Relaxed point defects in Ba5Sn2O9 (C2/m)

Each is one defect in a periodic cell, named by the atoms that it adds and removes. Nearby atoms may have rearranged, and its site needn't be the most stable one. Unless it was free, the lattice is the bulk crystal's, which may come from another functional.

One interstitial O atom (Ba20O37Sn8), relaxed in r2SCAN with the lattice free:
65
Lattice="-0.0262 8.2764 -0.0022 10.9658 -2.1037 0.1114 -3.8468 18.6369 -12.1828" pbc="T T T"
O -1.903 18.613 -11.76
O -1.924 22.758 -11.769
Ba -0.013 20.691 -11.405
Ba -0.028 24.82 -11.391
O 2.635 16.508 -10.968
O 2.623 20.654 -10.96
Sn 4.666 16.526 -10.507
O 4.719 18.596 -10.545
Sn 4.657 20.666 -10.513
O 4.709 22.731 -10.535
O 6.694 16.514 -9.986
O 6.682 20.651 -9.985
O -2.262 16.539 -9.674
O -2.253 20.673 -9.702
Sn -2.25 22.736 -9.663
Sn -2.244 18.609 -9.65
O -0.185 14.469 -9.408
O -0.212 18.608 -9.362
Ba 2.339 18.64 -9.072
Ba 2.359 14.489 -9.008
O 4.215 12.405 -8.513
O 4.185 16.552 -8.519
Ba 6.289 14.467 -8.14
Ba 6.263 18.595 -8.097
O 8.396 12.334 -7.488
O 8.325 16.526 -7.469
Ba -0.582 12.303 -7.294
Ba -0.646 16.416 -7.284
O 1.469 14.867 -6.567
O 1.648 10.679 -6.546
Ba 3.351 8.536 -6.099
Ba 3.598 12.485 -6.049
O 5.137 15.083 -5.672
O 5.345 10.524 -5.606
O 6.02 13.936 -5.483
Ba 7.717 12.19 -4.855
Ba 7.698 8.092 -4.833
O -1.292 8.274 -4.634
O -1.272 12.343 -4.648
Ba 0.791 6.224 -4.026
Ba 0.757 10.373 -4.002
O 2.842 8.273 -3.612
O 2.838 12.422 -3.616
Ba 4.697 6.213 -3.071
Ba 4.705 10.335 -3.095
O 7.261 10.246 -2.773
O 7.257 6.187 -2.686
Sn 9.317 1.999 -2.464
O 9.308 4.072 -2.458
Sn 9.295 6.144 -2.459
O 9.324 8.214 -2.422
O 0.376 4.12 -2.13
O 0.36 8.242 -2.13
O 2.35 2.055 -1.587
Sn 2.4 4.125 -1.616
O 2.349 6.192 -1.585
Sn 2.383 8.263 -1.614
O 4.432 4.125 -1.168
O 4.419 8.246 -1.168
Ba 7.086 -0.05 -0.73
Ba 7.067 4.098 -0.725
O 8.974 2.027 -0.362
O 8.978 6.144 -0.35
Ba 10.942 -0.058 0.092
Ba 10.931 4.085 0.081
